Relaxed surfaces of Cu3Ir4O12 (Im-3)

Miller indices refer to the conventional cell with roughly a = 7.5 Å. A slab's termination, or an adsorbate's site, needn't be the most stable one. Unless it was free, the lattice is the bulk crystal's, which may come from another functional.

A (310) slab with CO added as an adsorbate (1 C, 12 Cu, 16 Ir and 49 O atoms, net moment 3.2 μB), relaxed in RPBE with the first 43 atoms held:
78
Lattice="7.4987 0 0 -3.7494 11.8565 0 0 0 23.7021" pbc="T T F"
O 1.614 0.106 6.034
O 5.885 0.106 6.034
O 3.749 1.917 6.344
Ir 1.979 1.752 6.978
Ir 5.52 1.752 6.978
Cu 3.749 7.776 7.01
O 0 10.665 7.147
Cu 0 8.784 7.215
O 0 1.998 7.259
O 2.488 6.221 7.32
O 5.011 6.221 7.32
O -2.077 8.839 7.534
O 2.077 8.839 7.534
Cu 3.749 4.757 7.699
Ir -1.865 11.088 7.734
Ir 1.865 11.088 7.734
O 2.299 3.453 8.13
O 5.2 3.453 8.13
O 0 7.203 8.202
O 3.749 11.285 8.177
Cu 0 1.186 8.941
Cu 3.749 1.186 8.941
Ir -1.875 7.114 8.941
Ir 1.875 7.114 8.941
O 3.749 6.837 9.601
O -1.403 10.753 9.704
O 1.403 10.753 9.704
O 0 2.939 9.765
O -1.336 5.485 9.982
O 1.336 5.485 9.982
Ir 1.875 3.557 10.127
Ir 5.624 3.557 10.127
Cu 0 9.485 10.127
O 2.413 1.629 10.272
O 5.085 1.629 10.272
O 3.749 4.175 10.489
O -1.403 8.218 10.55
O 1.403 8.218 10.55
O 0 0.277 10.653
Ir 1.875 0 11.313
Ir 5.624 0 11.313
Cu 0 5.928 11.313
Cu 3.749 5.928 11.313
O 3.749 7.751 12.018
O 0 11.694 12.03
O 1.37 3.753 12.089
O 6.129 3.754 12.089
Cu 0 2.482 12.417
Ir -1.895 8.298 12.539
Ir 1.895 8.298 12.539
O -2.37 10.298 12.479
O 2.369 10.299 12.481
O -1.363 6.356 12.649
O 1.363 6.356 12.649
O 1.398 1.223 12.792
O 6.097 1.225 12.792
O 3.75 4.983 12.95
O 0 8.895 13.045
Ir 1.972 4.755 13.772
Ir 5.528 4.756 13.772
Cu 0.001 10.639 13.774
Cu 3.75 10.756 13.899
O -2.409 8.378 14.348
O 2.408 8.378 14.347
O 2.512 3.103 14.588
O 4.99 3.104 14.59
Ir 1.963 1.278 14.677
Ir 5.538 1.279 14.678
O 0.002 4.471 14.66
O 3.751 0.45 14.827
Cu 3.749 7.126 14.835
O 0.002 2.178 14.907
O -2.419 11.449 15.101
O 2.424 11.451 15.103
O 2.362 5.89 15.187
O 5.137 5.89 15.187
C -0.001 3.419 15.562
O -0.008 3.545 16.752

A (310) slab with CO added as an adsorbate (1 C, 12 Cu, 16 Ir and 49 O atoms, net moment 4.7 μB), relaxed in RPBE with the first 43 atoms held:
78
Lattice="7.4987 0 0 -3.7494 11.8565 0 0 0 23.7021" pbc="T T F"
O 1.614 0.106 6.034
O 5.885 0.106 6.034
O 3.749 1.917 6.344
Ir 1.979 1.752 6.978
Ir 5.52 1.752 6.978
Cu 3.749 7.776 7.01
O 0 10.665 7.147
Cu 0 8.784 7.215
O 0 1.998 7.259
O 2.488 6.221 7.32
O 5.011 6.221 7.32
O -2.077 8.839 7.534
O 2.077 8.839 7.534
Cu 3.749 4.757 7.699
Ir -1.865 11.088 7.734
Ir 1.865 11.088 7.734
O 2.299 3.453 8.13
O 5.2 3.453 8.13
O 0 7.203 8.202
O 3.749 11.285 8.177
Cu 0 1.186 8.941
Cu 3.749 1.186 8.941
Ir -1.875 7.114 8.941
Ir 1.875 7.114 8.941
O 3.749 6.837 9.601
O -1.403 10.753 9.704
O 1.403 10.753 9.704
O 0 2.939 9.765
O -1.336 5.485 9.982
O 1.336 5.485 9.982
Ir 1.875 3.557 10.127
Ir 5.624 3.557 10.127
Cu 0 9.485 10.127
O 2.413 1.629 10.272
O 5.085 1.629 10.272
O 3.749 4.175 10.489
O -1.403 8.218 10.55
O 1.403 8.218 10.55
O 0 0.277 10.653
Ir 1.875 0 11.313
Ir 5.624 0 11.313
Cu 0 5.928 11.313
Cu 3.749 5.928 11.313
O 3.748 7.748 12.012
O -0.008 11.643 11.976
O 1.419 3.693 12.082
O 6.192 3.741 12.063
Cu 0.031 2.442 12.434
O -2.401 10.261 12.404
Ir -1.888 8.306 12.528
Ir 1.891 8.313 12.537
O 2.382 10.303 12.478
O -1.368 6.37 12.609
O 1.405 6.362 12.569
O 6.01 1.297 12.777
O 1.332 1.129 12.893
O 3.781 4.982 13.012
O -0.006 8.937 13.036
Ir 1.889 4.755 13.751
Ir 5.653 4.775 13.773
Cu -0.051 10.722 13.763
Cu 3.796 10.747 13.822
O -2.397 8.351 14.336
O 2.4 8.353 14.338
O 0.018 4.57 14.37
O 3.826 0.561 14.648
O 2.403 3.168 14.624
Ir 5.721 1.288 14.688
O 5.165 3.127 14.671
Cu 3.758 7.098 14.801
Ir 1.837 1.283 14.921
O -2.293 11.258 14.983
O 2.464 11.372 15.009
O 2.309 5.907 15.136
O 5.148 5.855 15.201
O -0.036 1.861 15.29
C 2.23 1.435 16.749
O 2.489 1.507 17.868

A (310) slab with CO added as an adsorbate (1 C, 12 Cu, 16 Ir and 49 O atoms, net moment 1.2 μB), relaxed in RPBE with the first 43 atoms held:
78
Lattice="7.4987 0 0 -3.7494 11.8565 0 0 0 23.7021" pbc="T T F"
O 1.614 0.106 6.034
O 5.885 0.106 6.034
O 3.749 1.917 6.344
Ir 1.979 1.752 6.978
Ir 5.52 1.752 6.978
Cu 3.749 7.776 7.01
O 0 10.665 7.147
Cu 0 8.784 7.215
O 0 1.998 7.259
O 2.488 6.221 7.32
O 5.011 6.221 7.32
O -2.077 8.839 7.534
O 2.077 8.839 7.534
Cu 3.749 4.757 7.699
Ir -1.865 11.088 7.734
Ir 1.865 11.088 7.734
O 2.299 3.453 8.13
O 5.2 3.453 8.13
O 0 7.203 8.202
O 3.749 11.285 8.177
Cu 0 1.186 8.941
Cu 3.749 1.186 8.941
Ir -1.875 7.114 8.941
Ir 1.875 7.114 8.941
O 3.749 6.837 9.601
O -1.403 10.753 9.704
O 1.403 10.753 9.704
O 0 2.939 9.765
O -1.336 5.485 9.982
O 1.336 5.485 9.982
Ir 1.875 3.557 10.127
Ir 5.624 3.557 10.127
Cu 0 9.485 10.127
O 2.413 1.629 10.272
O 5.085 1.629 10.272
O 3.749 4.175 10.489
O -1.403 8.218 10.55
O 1.403 8.218 10.55
O 0 0.277 10.653
Ir 1.875 0 11.313
Ir 5.624 0 11.313
Cu 0 5.928 11.313
Cu 3.749 5.928 11.313
O 3.749 7.738 12.032
O 0 11.674 11.969
O 1.341 3.681 12.063
O 6.158 3.681 12.063
O -2.34 10.272 12.411
O 2.34 10.272 12.411
Cu 0 2.373 12.531
Ir -1.854 8.303 12.486
Ir 1.854 8.303 12.486
O -1.373 6.374 12.59
O 1.373 6.374 12.59
O 1.387 1.085 12.96
O 6.112 1.085 12.96
O 3.749 4.99 12.993
O 0 8.821 13.073
Ir 1.851 4.815 13.721
Ir 5.648 4.815 13.721
Cu 3.749 9.911 13.774
O 0 4.592 14.375
O -2.457 8.53 14.361
O 2.457 8.53 14.361
Cu 0 10.248 14.399
O 2.279 3.153 14.507
O 5.219 3.153 14.507
Ir 2.506 1.304 14.656
Ir 4.992 1.304 14.656
Cu 3.749 7.137 14.82
O -1.414 11.382 14.96
O 1.414 11.382 14.96
O 2.329 5.937 15.138
O 5.17 5.937 15.138
O 3.749 1.548 16.127
O 0 2.478 17.519
C 0 3.469 18.153
O 0 4.454 18.791

A (310) slab (12 Cu, 16 Ir and 48 O atoms, net moment 3.5 μB), relaxed in RPBE with the first 38 atoms held:
76
Lattice="7.4987 0 0 -3.7494 11.8565 0 0 0 23.7021" pbc="T T F"
O 0 1.737 5.895
O 2.345 5.849 6.029
O 5.154 5.849 6.029
O -2.363 11.3 6.239
O 2.363 11.3 6.239
Cu 3.749 7.091 6.398
O 3.749 0.562 6.508
Ir 1.795 1.253 6.469
Ir 5.704 1.253 6.469
O 2.328 3.082 6.525
O 5.17 3.082 6.525
O 0 4.494 6.853
O -2.372 8.335 6.852
O 2.372 8.335 6.852
Ir 1.872 4.74 7.434
Ir 5.627 4.74 7.434
Cu 0 10.707 7.418
Cu 3.749 10.673 7.407
O 3.749 4.919 8.184
O 0 8.919 8.165
O 1.419 1.22 8.388
O 6.08 1.22 8.388
O -1.388 6.33 8.611
O 1.388 6.33 8.611
Ir -1.877 8.293 8.663
Ir 1.877 8.293 8.663
Cu 0 2.424 8.795
O -2.413 10.227 8.849
O 2.413 10.227 8.849
O 1.403 3.639 9.126
O 6.096 3.639 9.126
O 3.749 7.682 9.066
O 0 11.579 9.229
Ir 1.875 0 9.889
Ir 5.624 0 9.889
Cu 0 5.928 9.889
Cu 3.749 5.928 9.889
O 0 0.277 10.55
O -1.356 8.211 10.632
O 1.356 8.211 10.632
O 3.749 4.23 10.815
O 2.381 1.624 10.952
O 5.117 1.624 10.952
Ir 1.884 3.56 11.099
Ir 5.615 3.56 11.099
Cu 0 9.507 11.068
O -1.347 5.47 11.232
O 1.347 5.47 11.232
O 0 2.964 11.425
O 3.749 7.067 11.52
O -1.425 10.752 11.504
O 1.425 10.752 11.504
Cu 0 1.196 12.193
Ir -1.863 7.108 12.242
Ir 1.863 7.108 12.242
Cu 3.749 1.251 12.308
O 0 7.137 13.02
O 3.749 11.304 13.01
O 2.297 3.447 13.098
O 5.202 3.447 13.098
Cu 3.749 4.755 13.502
Ir -1.869 11.082 13.468
Ir 1.869 11.082 13.468
O -2.066 8.832 13.65
O 2.066 8.832 13.65
O 0 1.972 13.901
O 2.502 6.219 13.851
O 4.997 6.219 13.851
Cu 0 8.76 13.953
O 0 10.644 14.038
Ir 1.979 1.738 14.228
Ir 5.52 1.738 14.228
Cu 3.749 7.781 14.168
O 3.749 1.907 14.884
O 1.61 0.092 15.169
O 5.889 0.092 15.169

A (310) slab (12 Cu, 16 Ir and 48 O atoms, net moment 4.4 μB), relaxed in RPBE with the first 38 atoms held:
76
Lattice="7.4987 0 0 -3.7494 11.8565 0 0 0 23.7021" pbc="T T F"
O 1.614 0.106 6.034
O 5.885 0.106 6.034
O 3.749 1.917 6.344
Ir 1.979 1.752 6.978
Ir 5.52 1.752 6.978
Cu 3.749 7.776 7.01
O 0 10.665 7.147
Cu 0 8.784 7.215
O 0 1.998 7.259
O 2.488 6.221 7.32
O 5.011 6.221 7.32
O -2.077 8.839 7.534
O 2.077 8.839 7.534
Cu 3.749 4.757 7.699
Ir -1.865 11.088 7.734
Ir 1.865 11.088 7.734
O 2.299 3.453 8.13
O 5.2 3.453 8.13
O 0 7.203 8.202
O 3.749 11.285 8.177
Cu 0 1.186 8.941
Cu 3.749 1.186 8.941
Ir -1.875 7.114 8.941
Ir 1.875 7.114 8.941
O 3.749 6.837 9.601
O -1.403 10.753 9.704
O 1.403 10.753 9.704
O 0 2.939 9.765
O -1.336 5.485 9.982
O 1.336 5.485 9.982
Ir 1.875 3.557 10.127
Ir 5.624 3.557 10.127
Cu 0 9.485 10.127
O 2.413 1.629 10.272
O 5.085 1.629 10.272
O 3.749 4.175 10.489
O -1.403 8.218 10.55
O 1.403 8.218 10.55
O 0 0.261 10.652
Cu 0 5.921 11.335
Cu 3.749 5.928 11.33
Ir -1.852 11.848 11.309
Ir 1.852 11.848 11.309
O 3.749 7.751 12.022
O 0 11.674 12.01
O 1.362 3.739 12.069
O 6.137 3.739 12.069
Cu 0 2.466 12.399
Ir -1.889 8.316 12.538
Ir 1.889 8.316 12.538
O -2.374 10.289 12.456
O 2.374 10.289 12.456
O -1.389 6.366 12.605
O 1.389 6.366 12.605
O 1.421 1.246 12.799
O 6.078 1.246 12.799
O 3.749 4.972 13.033
O 0 8.94 13.045
Ir 1.868 4.782 13.781
Ir 5.631 4.782 13.781
Cu 0 10.721 13.796
Cu 3.749 10.708 13.865
O -2.404 8.372 14.343
O 2.404 8.372 14.343
O 0 4.558 14.377
O 3.749 0.589 14.691
Ir 1.8 1.289 14.719
Ir 5.699 1.289 14.719
O 2.338 3.117 14.652
O 5.161 3.117 14.652
Cu 3.749 7.112 14.819
O -2.377 11.361 15.031
O 2.377 11.361 15.031
O 2.344 5.879 15.197
O 5.155 5.879 15.197
O 0 1.817 15.258

A (310) slab with H added as an adsorbate (12 Cu, 1 H, 16 Ir and 48 O atoms, net moment 3.1 μB), relaxed in RPBE with the first 38 atoms held:
77
Lattice="7.4987 0 0 -3.7494 11.8565 0 0 0 23.7021" pbc="T T F"
O 1.614 0.106 6.034
O 5.885 0.106 6.034
O 3.749 1.917 6.344
Ir 1.979 1.752 6.978
Ir 5.52 1.752 6.978
Cu 3.749 7.776 7.01
O 0 10.665 7.147
Cu 0 8.784 7.215
O 0 1.998 7.259
O 2.488 6.221 7.32
O 5.011 6.221 7.32
O -2.077 8.839 7.534
O 2.077 8.839 7.534
Cu 3.749 4.757 7.699
Ir -1.865 11.088 7.734
Ir 1.865 11.088 7.734
O 2.299 3.453 8.13
O 5.2 3.453 8.13
O 0 7.203 8.202
O 3.749 11.285 8.177
Cu 0 1.186 8.941
Cu 3.749 1.186 8.941
Ir -1.875 7.114 8.941
Ir 1.875 7.114 8.941
O 3.749 6.837 9.601
O -1.403 10.753 9.704
O 1.403 10.753 9.704
O 0 2.939 9.765
O -1.336 5.485 9.982
O 1.336 5.485 9.982
Ir 1.875 3.557 10.127
Ir 5.624 3.557 10.127
Cu 0 9.485 10.127
O 2.413 1.629 10.272
O 5.085 1.629 10.272
O 3.749 4.175 10.489
O -1.403 8.218 10.55
O 1.403 8.218 10.55
O -0.008 0.286 10.646
Cu 3.752 5.937 11.335
Cu 0.007 5.964 11.343
Ir -1.853 11.823 11.305
Ir 1.84 11.822 11.309
O 3.749 7.784 12.026
O -0.009 11.692 12.029
O 1.435 3.598 12.094
O 6.171 3.744 12.069
O -2.384 10.281 12.344
Cu -0.021 2.419 12.401
O 2.37 10.288 12.363
Ir -1.897 8.384 12.516
Ir 1.9 8.374 12.528
O -1.394 6.422 12.631
O 1.381 6.414 12.661
O 1.318 1.114 12.847
O 6.036 1.219 12.803
O 3.73 5.009 13.047
O 0.002 8.96 13.079
Ir 1.83 4.735 13.705
Ir 5.638 4.799 13.772
Cu 0.007 10.723 13.814
O 0.019 4.627 14.386
O -2.479 8.572 14.382
O 2.499 8.561 14.389
O 5.156 3.107 14.622
O 3.745 0.582 14.686
Ir 1.797 1.24 14.709
Ir 5.702 1.257 14.712
O 2.353 3.084 14.681
Cu 3.75 10.153 14.724
Cu 3.791 7.173 14.834
O -0.008 1.823 15.209
O 5.177 5.908 15.206
O -2.335 11.347 15.244
O 2.324 11.352 15.2
O 2.406 5.857 15.335
H 2.837 5.22 15.938

A (310) slab (12 Cu, 16 Ir and 48 O atoms, net moment 3.7 μB), relaxed in RPBE with the first 38 atoms held:
76
Lattice="7.4987 0 0 -3.7494 11.8565 0 0 0 23.7021" pbc="T T F"
O 1.614 0.106 6.034
O 5.885 0.106 6.034
O 3.749 1.917 6.344
Ir 1.979 1.752 6.978
Ir 5.52 1.752 6.978
Cu 3.749 7.776 7.01
O 0 10.665 7.147
Cu 0 8.784 7.215
O 0 1.998 7.259
O 2.488 6.221 7.32
O 5.011 6.221 7.32
O -2.077 8.839 7.534
O 2.077 8.839 7.534
Cu 3.749 4.757 7.699
Ir -1.865 11.088 7.734
Ir 1.865 11.088 7.734
O 2.299 3.453 8.13
O 5.2 3.453 8.13
O 0 7.203 8.202
O 3.749 11.285 8.177
Cu 0 1.186 8.941
Cu 3.749 1.186 8.941
Ir -1.875 7.114 8.941
Ir 1.875 7.114 8.941
O 3.749 6.837 9.601
O -1.403 10.753 9.704
O 1.403 10.753 9.704
O 0 2.939 9.765
O -1.336 5.485 9.982
O 1.336 5.485 9.982
Ir 1.875 3.557 10.127
Ir 5.624 3.557 10.127
Cu 0 9.485 10.127
O 2.413 1.629 10.272
O 5.085 1.629 10.272
O 3.749 4.175 10.489
O -1.403 8.218 10.55
O 1.403 8.218 10.55
O 0 0.286 10.644
Cu 3.749 5.943 11.335
Ir -1.847 11.826 11.307
Ir 1.848 11.826 11.307
Cu 0.001 5.954 11.353
O 3.75 7.786 12.037
O 0 11.695 12.03
O 1.362 3.724 12.071
O 6.142 3.73 12.066
O -2.377 10.29 12.349
O 2.376 10.29 12.349
Cu -0.001 2.444 12.398
Ir -1.899 8.383 12.525
Ir 1.899 8.383 12.526
O -1.397 6.415 12.638
O 1.396 6.418 12.642
O 1.38 1.179 12.82
O 6.098 1.195 12.812
O 3.748 4.965 13.022
O 0 8.961 13.077
Ir 1.866 4.784 13.778
Ir 5.63 4.785 13.776
Cu 0.001 10.722 13.816
O 0.002 4.579 14.375
O -2.485 8.568 14.388
O 2.488 8.571 14.388
O 2.345 3.084 14.629
O 5.162 3.087 14.614
O 3.751 0.579 14.685
Ir 1.795 1.245 14.712
Ir 5.706 1.246 14.712
Cu 3.754 10.141 14.717
Cu 3.748 7.148 14.822
O 0 1.795 15.229
O 2.362 5.891 15.182
O 5.146 5.901 15.176
O -2.317 11.338 15.201
O 2.324 11.339 15.194

A (310) slab with CO added as an adsorbate (1 C, 12 Cu, 16 Ir and 49 O atoms, net moment 3.1 μB), relaxed in RPBE with the first 38 atoms held:
78
Lattice="7.4987 0 0 -3.7494 11.8565 0 0 0 23.7021" pbc="T T F"
O 1.614 0.106 6.034
O 5.885 0.106 6.034
O 3.749 1.917 6.344
Ir 1.979 1.752 6.978
Ir 5.52 1.752 6.978
Cu 3.749 7.776 7.01
O 0 10.665 7.147
Cu 0 8.784 7.215
O 0 1.998 7.259
O 2.488 6.221 7.32
O 5.011 6.221 7.32
O -2.077 8.839 7.534
O 2.077 8.839 7.534
Cu 3.749 4.757 7.699
Ir -1.865 11.088 7.734
Ir 1.865 11.088 7.734
O 2.299 3.453 8.13
O 5.2 3.453 8.13
O 0 7.203 8.202
O 3.749 11.285 8.177
Cu 0 1.186 8.941
Cu 3.749 1.186 8.941
Ir -1.875 7.114 8.941
Ir 1.875 7.114 8.941
O 3.749 6.837 9.601
O -1.403 10.753 9.704
O 1.403 10.753 9.704
O 0 2.939 9.765
O -1.336 5.485 9.982
O 1.336 5.485 9.982
Ir 1.875 3.557 10.127
Ir 5.624 3.557 10.127
Cu 0 9.485 10.127
O 2.413 1.629 10.272
O 5.085 1.629 10.272
O 3.749 4.175 10.489
O -1.403 8.218 10.55
O 1.403 8.218 10.55
O 0 0.22 10.625
Cu 3.749 5.957 11.285
Ir -1.848 11.851 11.311
Ir 1.848 11.851 11.311
Cu 0 5.903 11.352
O 3.749 7.769 12.01
O 1.368 3.753 12.088
O 6.13 3.752 12.088
O 0 11.71 12.05
Cu 0 2.472 12.411
Ir -1.895 8.3 12.539
Ir 1.894 8.3 12.539
O -2.358 10.298 12.479
O 2.357 10.298 12.478
O -1.367 6.355 12.659
O 1.365 6.356 12.66
O 1.397 1.209 12.788
O 6.107 1.205 12.79
O 3.749 5.008 12.939
O 0 8.893 13.05
Ir 1.975 4.757 13.77
Ir 5.522 4.756 13.769
Cu 0 10.63 13.796
Cu 3.748 10.758 13.895
O -2.41 8.38 14.348
O 2.409 8.38 14.347
O 2.512 3.101 14.579
O 4.984 3.1 14.578
Ir 1.962 1.278 14.674
Ir 5.534 1.277 14.673
O 0 4.471 14.659
O 3.748 0.45 14.836
Cu 3.749 7.127 14.835
O -0.001 2.178 14.89
O 2.419 11.45 15.1
O -2.424 11.451 15.1
O 2.367 5.886 15.189
O 5.132 5.887 15.187
C -0.002 3.416 15.554
O -0.005 3.534 16.746

A (310) slab with CO added as an adsorbate (1 C, 12 Cu, 16 Ir and 49 O atoms, net moment 4.6 μB), relaxed in RPBE with the first 38 atoms held:
78
Lattice="7.4987 0 0 -3.7494 11.8565 0 0 0 23.7021" pbc="T T F"
O 1.614 0.106 6.034
O 5.885 0.106 6.034
O 3.749 1.917 6.344
Ir 1.979 1.752 6.978
Ir 5.52 1.752 6.978
Cu 3.749 7.776 7.01
O 0 10.665 7.147
Cu 0 8.784 7.215
O 0 1.998 7.259
O 2.488 6.221 7.32
O 5.011 6.221 7.32
O -2.077 8.839 7.534
O 2.077 8.839 7.534
Cu 3.749 4.757 7.699
Ir -1.865 11.088 7.734
Ir 1.865 11.088 7.734
O 2.299 3.453 8.13
O 5.2 3.453 8.13
O 0 7.203 8.202
O 3.749 11.285 8.177
Cu 0 1.186 8.941
Cu 3.749 1.186 8.941
Ir -1.875 7.114 8.941
Ir 1.875 7.114 8.941
O 3.749 6.837 9.601
O -1.403 10.753 9.704
O 1.403 10.753 9.704
O 0 2.939 9.765
O -1.336 5.485 9.982
O 1.336 5.485 9.982
Ir 1.875 3.557 10.127
Ir 5.624 3.557 10.127
Cu 0 9.485 10.127
O 2.413 1.629 10.272
O 5.085 1.629 10.272
O 3.749 4.175 10.489
O -1.403 8.218 10.55
O 1.403 8.218 10.55
O -0.005 0.26 10.649
Ir 1.881 0.011 11.315
Cu 0 5.925 11.331
Cu 3.752 5.927 11.324
Ir 1.852 11.849 11.307
O 3.747 7.751 12.013
O -0.013 11.657 11.987
O 1.413 3.696 12.084
O 6.188 3.74 12.065
Cu 0.027 2.441 12.431
O -2.399 10.267 12.402
Ir -1.891 8.309 12.529
Ir 1.889 8.312 12.538
O 2.371 10.3 12.474
O -1.375 6.371 12.615
O 1.407 6.361 12.577
O 6.011 1.286 12.775
O 1.337 1.137 12.89
O 3.779 4.978 13.018
O -0.009 8.937 13.036
Ir 1.888 4.753 13.757
Ir 5.651 4.774 13.778
Cu -0.055 10.717 13.775
Cu 3.791 10.747 13.814
O -2.398 8.351 14.337
O 2.399 8.354 14.339
O 0.015 4.569 14.373
O 2.399 3.168 14.632
O 3.822 0.56 14.655
Ir 5.714 1.286 14.683
O 5.161 3.124 14.669
Cu 3.757 7.099 14.804
Ir 1.831 1.282 14.921
O -2.298 11.256 14.977
O 2.459 11.369 15.004
O 2.31 5.906 15.142
O 5.148 5.856 15.204
O -0.04 1.86 15.286
C 2.222 1.428 16.752
O 2.482 1.497 17.871

A (310) slab with CO added as an adsorbate (1 C, 12 Cu, 16 Ir and 49 O atoms, net moment 1.3 μB), relaxed in RPBE with the first 38 atoms held:
78
Lattice="7.4987 0 0 -3.7494 11.8565 0 0 0 23.7021" pbc="T T F"
O 1.614 0.106 6.034
O 5.885 0.106 6.034
O 3.749 1.917 6.344
Ir 1.979 1.752 6.978
Ir 5.52 1.752 6.978
Cu 3.749 7.776 7.01
O 0 10.665 7.147
Cu 0 8.784 7.215
O 0 1.998 7.259
O 2.488 6.221 7.32
O 5.011 6.221 7.32
O -2.077 8.839 7.534
O 2.077 8.839 7.534
Cu 3.749 4.757 7.699
Ir -1.865 11.088 7.734
Ir 1.865 11.088 7.734
O 2.299 3.453 8.13
O 5.2 3.453 8.13
O 0 7.203 8.202
O 3.749 11.285 8.177
Cu 0 1.186 8.941
Cu 3.749 1.186 8.941
Ir -1.875 7.114 8.941
Ir 1.875 7.114 8.941
O 3.749 6.837 9.601
O -1.403 10.753 9.704
O 1.403 10.753 9.704
O 0 2.939 9.765
O -1.336 5.485 9.982
O 1.336 5.485 9.982
Ir 1.875 3.557 10.127
Ir 5.624 3.557 10.127
Cu 0 9.485 10.127
O 2.413 1.629 10.272
O 5.085 1.629 10.272
O 3.749 4.175 10.489
O -1.403 8.218 10.55
O 1.403 8.218 10.55
O 0 0.277 10.688
Ir 1.913 0.016 11.346
Ir 5.585 0.016 11.346
Cu 0 5.914 11.311
Cu 3.749 5.938 11.305
O 3.749 7.749 12.028
O 0 11.712 12.023
O 1.343 3.678 12.065
O 6.155 3.678 12.065
O -2.323 10.282 12.428
O 2.323 10.282 12.428
Cu 0 2.37 12.538
Ir -1.852 8.306 12.486
Ir 1.852 8.306 12.486
O -1.372 6.376 12.588
O 1.372 6.376 12.588
O 1.399 1.092 12.987
O 6.099 1.092 12.987
O 3.749 4.996 12.988
O 0 8.829 13.077
Ir 1.851 4.819 13.72
Ir 5.647 4.819 13.72
Cu 3.749 9.915 13.773
O 0 4.593 14.372
O -2.456 8.534 14.361
O 2.456 8.534 14.361
Cu 0 10.252 14.417
O 2.281 3.162 14.521
O 5.218 3.162 14.521
Ir 2.509 1.314 14.686
Ir 4.99 1.314 14.686
Cu 3.749 7.141 14.819
O -1.408 11.393 14.99
O 1.408 11.393 14.99
O 2.328 5.943 15.136
O 5.171 5.943 15.136
O 3.749 1.571 16.158
O 0 2.393 17.486
C 0 3.372 18.138
O 0 4.346 18.792

A (310) slab with Cl added as an adsorbate (1 Cl, 12 Cu, 16 Ir and 48 O atoms, net moment 3.4 μB), relaxed in RPBE with the first 43 atoms held:
77
Lattice="7.4987 0 0 -3.7494 11.8565 0 0 0 23.7021" pbc="T T F"
O 1.614 0.106 6.034
O 5.885 0.106 6.034
O 3.749 1.917 6.344
Ir 1.979 1.752 6.978
Ir 5.52 1.752 6.978
Cu 3.749 7.776 7.01
O 0 10.665 7.147
Cu 0 8.784 7.215
O 0 1.998 7.259
O 2.488 6.221 7.32
O 5.011 6.221 7.32
O -2.077 8.839 7.534
O 2.077 8.839 7.534
Cu 3.749 4.757 7.699
Ir -1.865 11.088 7.734
Ir 1.865 11.088 7.734
O 2.299 3.453 8.13
O 5.2 3.453 8.13
O 0 7.203 8.202
O 3.749 11.285 8.177
Cu 0 1.186 8.941
Cu 3.749 1.186 8.941
Ir -1.875 7.114 8.941
Ir 1.875 7.114 8.941
O 3.749 6.837 9.601
O -1.403 10.753 9.704
O 1.403 10.753 9.704
O 0 2.939 9.765
O -1.336 5.485 9.982
O 1.336 5.485 9.982
Ir 1.875 3.557 10.127
Ir 5.624 3.557 10.127
Cu 0 9.485 10.127
O 2.413 1.629 10.272
O 5.085 1.629 10.272
O 3.749 4.175 10.489
O -1.403 8.218 10.55
O 1.403 8.218 10.55
O 0 0.277 10.653
Ir 1.875 0 11.313
Ir 5.624 0 11.313
Cu 0 5.928 11.313
Cu 3.749 5.928 11.313
O 3.749 7.746 12.016
O -0.005 11.639 11.97
O 1.399 3.696 12.067
O 6.182 3.737 12.062
Cu 0.025 2.44 12.429
O -2.397 10.27 12.423
Ir -1.888 8.311 12.531
Ir 1.888 8.316 12.538
O 2.385 10.293 12.459
O -1.378 6.365 12.597
O 1.409 6.354 12.572
O 6.035 1.278 12.791
O 1.354 1.15 12.872
O 3.77 4.961 13.01
O -0.002 8.941 13.041
Ir 1.884 4.759 13.753
Ir 5.649 4.777 13.77
Cu -0.026 10.736 13.758
Cu 3.776 10.737 13.846
O -2.397 8.361 14.337
O 2.405 8.362 14.337
O 0.014 4.56 14.363
O 3.797 0.597 14.62
O 2.314 3.117 14.598
O 5.179 3.125 14.644
Ir 5.71 1.285 14.712
Cu 3.759 7.105 14.808
Ir 1.832 1.288 14.9
O -2.301 11.329 14.987
O 2.414 11.359 15.008
O 2.338 5.892 15.146
O 5.165 5.874 15.181
O -0.025 1.823 15.291
Cl 2.314 1.465 17.149

A (310) slab with O added as an adsorbate (12 Cu, 16 Ir and 49 O atoms, net moment 4.4 μB), relaxed in RPBE with the first 38 atoms held:
77
Lattice="7.4987 0 0 -3.7494 11.8565 0 0 0 23.7021" pbc="T T F"
O 1.614 0.106 6.034
O 5.885 0.106 6.034
O 3.749 1.917 6.344
Ir 1.979 1.752 6.978
Ir 5.52 1.752 6.978
Cu 3.749 7.776 7.01
O 0 10.665 7.147
Cu 0 8.784 7.215
O 0 1.998 7.259
O 2.488 6.221 7.32
O 5.011 6.221 7.32
O -2.077 8.839 7.534
O 2.077 8.839 7.534
Cu 3.749 4.757 7.699
Ir -1.865 11.088 7.734
Ir 1.865 11.088 7.734
O 2.299 3.453 8.13
O 5.2 3.453 8.13
O 0 7.203 8.202
O 3.749 11.285 8.177
Cu 0 1.186 8.941
Cu 3.749 1.186 8.941
Ir -1.875 7.114 8.941
Ir 1.875 7.114 8.941
O 3.749 6.837 9.601
O -1.403 10.753 9.704
O 1.403 10.753 9.704
O 0 2.939 9.765
O -1.336 5.485 9.982
O 1.336 5.485 9.982
Ir 1.875 3.557 10.127
Ir 5.624 3.557 10.127
Cu 0 9.485 10.127
O 2.413 1.629 10.272
O 5.085 1.629 10.272
O 3.749 4.175 10.489
O -1.403 8.218 10.55
O 1.403 8.218 10.55
O 0.016 0.246 10.639
Ir 5.628 0.019 11.315
Cu 0.004 5.932 11.334
Cu 3.752 5.928 11.326
Ir -1.836 11.85 11.316
O 3.775 7.757 12.013
O 0.021 11.66 12.006
O 1.312 3.722 12.074
O 6.1 3.695 12.073
Cu -0.049 2.423 12.436
O 2.448 10.259 12.356
Ir 1.911 8.316 12.526
O -2.33 10.312 12.511
O -1.4 6.38 12.58
O 1.406 6.365 12.597
Ir -1.87 8.32 12.55
O 1.441 1.245 12.788
O 6.087 1.156 12.83
O 3.736 4.967 13.012
O 0.039 8.95 13.042
Ir 5.635 4.749 13.745
Ir 1.856 4.769 13.772
Cu 0.143 10.737 13.822
Cu 3.727 10.759 13.828
O 2.429 8.356 14.332
O -0.022 4.634 14.367
O -2.386 8.354 14.352
O 5.035 3.074 14.549
Ir 1.816 1.272 14.704
O 2.31 3.121 14.655
O 3.689 0.599 14.75
Cu 3.763 7.085 14.809
O 2.191 11.327 14.794
O -0.039 1.967 14.993
Ir 5.644 1.318 15.066
O -2.531 11.427 15.111
O 5.144 5.829 15.181
O 2.346 5.866 15.19
O 5.455 1.387 16.789
